Relaxed structures from a DFT study of Cu substituting for Al at the Σ5 (310)[001] symmetric tilt grain boundary in CsCl-type NiAl

They can include metastable forms and reference structures, such as a clean host or a free molecule. Learned potentials proposed many of the starting structures, and made any amorphous part.

A bicrystal and its third vector (Al83CuNi84), relaxed in r2SCAN:
168
Lattice="8.5913 0 0 0 9.056 0.0041 0 0.0119 26.1116" pbc="T T T"
Ni 0.002 1.011 -0.002
Ni 2.867 1.011 -0.002
Ni 5.73 1.012 -0.002
Al 1.434 5.399 0.001
Al 4.298 5.399 0.001
Al 7.161 5.399 0.001
Ni 0.002 7.192 1.184
Ni 2.866 7.192 1.184
Ni 5.73 7.192 1.185
Al 1.434 2.708 1.273
Al 4.297 2.709 1.273
Al 7.162 2.709 1.273
Al 1.434 9.054 1.856
Al 4.298 9.054 1.856
Al 7.162 9.054 1.856
Ni 0.002 4.569 2.007
Ni 2.866 4.569 2.007
Ni 5.73 4.569 2.007
Al 1.434 6.337 2.917
Al 4.298 6.336 2.917
Al 7.162 6.336 2.917
Ni 0.002 1.765 2.967
Ni 2.866 1.765 2.967
Ni 5.73 1.764 2.965
Ni 0.002 8.17 3.737
Ni 2.866 8.17 3.737
Ni 5.73 8.17 3.736
Al 1.434 3.619 3.851
Al 4.298 3.618 3.851
Al 7.161 3.618 3.851
Al 1.434 0.887 4.735
Al 4.298 0.888 4.735
Al 7.161 0.888 4.735
Ni 0.003 5.434 4.732
Ni 2.865 5.434 4.732
Ni 5.73 5.435 4.73
Al 1.434 7.262 5.59
Al 4.296 7.261 5.591
Al 7.163 7.261 5.591
Ni 0.004 2.694 5.678
Ni 2.864 2.694 5.678
Ni 5.73 2.692 5.679
Al 1.434 4.525 6.546
Al 4.296 4.522 6.539
Al 7.163 4.522 6.539
Ni 0.001 9.056 6.536
Ni 2.867 9.056 6.536
Ni 5.729 9.054 6.539
Ni 0.008 6.349 7.401
Ni 2.859 6.349 7.401
Ni 5.729 6.35 7.393
Al 1.434 1.787 7.483
Al 4.294 1.788 7.485
Al 7.165 1.788 7.485
Ni 0.01 3.614 8.349
Ni 2.857 3.614 8.349
Ni 5.729 3.609 8.342
Al 1.434 8.163 8.322
Al 4.306 8.163 8.327
Al 7.153 8.163 8.327
Al 4.296 5.426 9.223
Al 7.162 5.426 9.223
Ni 0.012 0.876 9.335
Ni 2.855 0.876 9.335
Ni 5.729 0.885 9.333
Al 1.434 5.443 9.297
Ni 2.892 7.306 10.05
Ni 5.729 7.272 10.117
Ni 8.567 7.306 10.051
Al 1.434 2.709 10.166
Al 4.297 2.711 10.163
Al 7.162 2.711 10.163
Ni 2.894 4.448 11.076
Ni 8.564 4.448 11.076
Ni 5.729 4.5 11.069
Al 1.434 8.975 11.239
Al 4.298 9.048 11.198
Al 7.16 9.048 11.198
Cu 1.434 6.362 11.797
Al 4.23 6.35 11.784
Al 7.229 6.35 11.784
Ni 0.013 1.825 11.89
Ni 2.855 1.825 11.889
Ni 5.729 1.846 11.891
Al 1.434 3.683 13.033
Ni 5.729 8.044 13.037
Al 4.298 3.663 13.056
Al 7.161 3.663 13.056
Ni 2.927 8.097 13.087
Ni 8.531 8.097 13.087
Ni 0.003 1.896 14.24
Ni 2.864 1.896 14.24
Ni 5.729 1.905 14.25
Al 1.434 6.367 14.19
Al 4.309 6.37 14.322
Al 7.149 6.37 14.322
Al 1.434 0.031 14.87
Al 4.306 0.035 14.893
Al 7.152 0.035 14.893
Ni 0.008 4.524 15.035
Ni 2.859 4.524 15.035
Ni 5.729 4.514 15.057
Al 1.434 2.757 15.961
Al 4.291 2.755 15.969
Al 7.167 2.755 15.969
Ni 0.022 7.314 15.967
Ni 2.845 7.314 15.967
Ni 5.729 7.316 16.014
Ni 0.008 0.913 16.776
Ni 2.859 0.913 16.776
Ni 5.729 0.911 16.78
Al 1.434 5.472 16.865
Al 4.292 5.467 16.89
Al 7.166 5.467 16.89
Ni 0.008 3.658 17.778
Ni 2.86 3.658 17.778
Ni 5.729 3.652 17.775
Al 1.434 8.19 17.762
Al 4.287 8.192 17.763
Al 7.171 8.192 17.763
Al 1.434 1.822 18.628
Al 4.295 1.822 18.628
Al 7.164 1.822 18.628
Ni 0.007 6.389 18.711
Ni 2.86 6.389 18.711
Ni 5.729 6.394 18.712
Ni 0.005 0.027 19.563
Ni 2.863 0.027 19.563
Ni 5.729 0.028 19.559
Al 1.434 4.564 19.582
Al 4.297 4.564 19.58
Al 7.161 4.564 19.58
Ni 0.002 2.728 20.436
Ni 2.865 2.728 20.436
Ni 5.729 2.728 20.432
Al 1.434 7.296 20.521
Al 4.297 7.297 20.518
Al 7.162 7.297 20.518
Al 1.434 0.917 21.37
Al 4.298 0.917 21.367
Al 7.161 0.917 21.367
Ni 0.002 5.473 21.393
Ni 2.866 5.473 21.393
Ni 5.73 5.475 21.388
Al 1.434 3.652 22.263
Al 4.299 3.653 22.262
Al 7.16 3.653 22.262
Ni 0.001 8.201 22.374
Ni 2.867 8.201 22.374
Ni 5.73 8.201 22.373
Ni 0.001 1.796 23.138
Ni 2.867 1.796 23.138
Ni 5.73 1.795 23.138
Al 1.434 6.371 23.203
Al 4.298 6.371 23.203
Al 7.161 6.371 23.203
Ni 0.002 4.601 24.108
Ni 2.866 4.601 24.108
Ni 5.73 4.601 24.108
Al 1.434 0.03 24.254
Al 4.298 0.03 24.254
Al 7.161 0.03 24.254
Al 1.434 2.736 24.835
Al 4.298 2.737 24.835
Al 7.161 2.737 24.835
Ni 0.002 7.229 24.937
Ni 2.866 7.229 24.937
Ni 5.73 7.229 24.937

A bicrystal and its third vector (Al27CuNi28), relaxed in r2SCAN:
56
Lattice="2.8638 0 0 0 9.056 0.0076 -0.0004 0.0218 26.0422" pbc="T T T"
Ni 0.001 1.001 -0.001
Al 1.433 5.397 0.005
Ni 0.001 7.18 1.194
Al 1.433 2.696 1.276
Al 1.433 9.044 1.865
Ni 0.001 4.559 2.009
Al 1.433 6.326 2.926
Ni 0.001 1.756 2.972
Ni 0.001 8.159 3.746
Al 1.433 3.61 3.853
Al 1.433 0.877 4.74
Ni 0.001 5.424 4.737
Al 1.433 7.25 5.603
Ni 0.001 2.688 5.678
Al 1.433 4.516 6.549
Ni 0.001 9.05 6.547
Ni 0.001 6.328 7.416
Al 1.432 1.784 7.486
Ni 0.001 3.609 8.346
Al 1.432 8.152 8.323
Ni 0 0.87 9.329
Al 1.432 5.426 9.291
Ni 0 7.296 10.041
Al 1.433 2.701 10.169
Ni 0.001 4.438 11.074
Al 1.432 8.974 11.197
Cu 1.433 6.359 11.78
Ni 0.001 1.793 11.88
Al 1.433 3.685 13.004
Ni 0.001 8.151 13.066
Al 1.432 6.387 14.138
Ni 0.001 1.943 14.216
Al 1.433 0.072 14.829
Ni 0.001 4.558 14.974
Al 1.432 2.799 15.924
Ni 0.001 7.33 15.87
Ni 0.001 0.942 16.724
Al 1.433 5.504 16.798
Ni 0.001 3.702 17.725
Al 1.432 8.211 17.672
Al 1.433 1.855 18.568
Ni 0.001 6.417 18.627
Ni 0.001 0.048 19.474
Al 1.432 4.599 19.522
Ni 0.001 2.759 20.375
Al 1.433 7.32 20.442
Al 1.432 0.938 21.29
Ni 0.001 5.505 21.335
Al 1.432 3.68 22.199
Ni 0.001 8.221 22.298
Ni 0 1.818 23.061
Al 1.433 6.398 23.143
Ni 0.001 4.624 24.047
Al 1.432 0.053 24.176
Al 1.432 2.753 24.766
Ni 0.001 7.259 24.877
